Relaxed surfaces of InSeSb (P3m1)

Miller indices refer to the conventional cell with roughly a = 4.0 Å, c = 12.8 Å. A slab's termination, or an adsorbate's site, needn't be the most stable one. Unless it was free, the lattice is the bulk crystal's, which may come from another functional.

A (0001) slab (2 In, 2 Sb and 2 Se atoms), relaxed in r2SCAN+rVV10 with the first 2 atoms held:
6
Lattice="4.0696 0 0 -2.0348 3.5244 0 0 0 24.3524" pbc="T T F"
Se 0 0 11.905
In 0 2.35 13.148
Sb 0 2.35 7.159
Sb 2.035 1.175 8.775
In 0 2.35 15.939
Se 0 0 17.177

A (11-20) slab (12 In, 12 Sb and 12 Se atoms), relaxed in r2SCAN+rVV10 with the first 12 atoms held:
36
Lattice="7.0487 0 0 0 13.1766 0 0 0 24.514" pbc="T T F"
In 2.35 1.388 11.24
Se 0 2.631 11.24
Sb 2.35 5.795 11.24
Sb 4.699 7.412 11.24
Se 0 10.531 11.24
In 2.35 11.773 11.24
In 5.874 1.388 13.274
Se 3.524 2.631 13.274
Sb 5.874 5.795 13.274
Sb 1.175 7.412 13.274
Se 3.524 10.531 13.274
In 5.874 11.773 13.274
Se 7.011 10.422 7.141
Se 7.018 2.791 7.164
Sb 3.113 5.258 7.28
Sb 4.034 7.927 7.266
In 2.037 1.415 7.533
In 2.009 11.805 7.583
Sb 5.522 6.058 8.796
Sb 1.596 7.139 8.763
In 5.989 1.402 9.12
In 5.994 11.789 9.126
Se 3.623 10.589 9.25
Se 3.607 2.592 9.27
Se 0.083 2.592 15.244
Se 0.099 10.589 15.264
In 2.465 1.402 15.394
In 2.47 11.789 15.387
Sb 1.998 6.058 15.718
Sb 5.12 7.139 15.751
In 5.533 11.805 16.931
In 5.562 1.415 16.981
Sb 6.637 5.258 17.234
Sb 0.509 7.927 17.248
Se 3.494 2.791 17.35
Se 3.487 10.422 17.373

A (01-15) slab (10 In, 10 Sb and 10 Se atoms), relaxed in r2SCAN+rVV10 with the first 14 atoms held:
30
Lattice="4.0696 0 0 -2.0348 22.0034 0 0 0 27.0085" pbc="T T F"
Se 0 7.221 11.391
Se 2.035 20.419 11.396
Sb 0 12.879 11.671
In 2.035 7.417 13.09
In 0 2.923 13.215
Sb 0 17.61 13.191
Se 2.035 1.238 13.507
Se 2.035 10.043 13.502
Sb 2.035 15.701 13.782
In 0 10.24 15.2
In 2.035 5.745 15.326
Sb 2.035 20.433 15.301
Se 0 4.06 15.617
Se 0 12.866 15.612
Se -0.001 1.285 7.396
In 2.034 1.787 8.819
Sb 0 11.504 9.142
Se 2.034 4.425 9.335
Sb 2.035 9.648 9.452
In -0.001 4.58 10.97
In 0 21.927 10.994
Sb 2.035 14.767 11.051
Sb 0 18.513 15.924
Sb 2.034 1.576 16.563
In 2.035 14.253 16.876
In -0.001 8.562 17.41
Se 2.034 6.87 17.73
Sb 2.034 21.954 17.678
In 2.034 11.849 18.781
Se -0.001 10.139 19.502
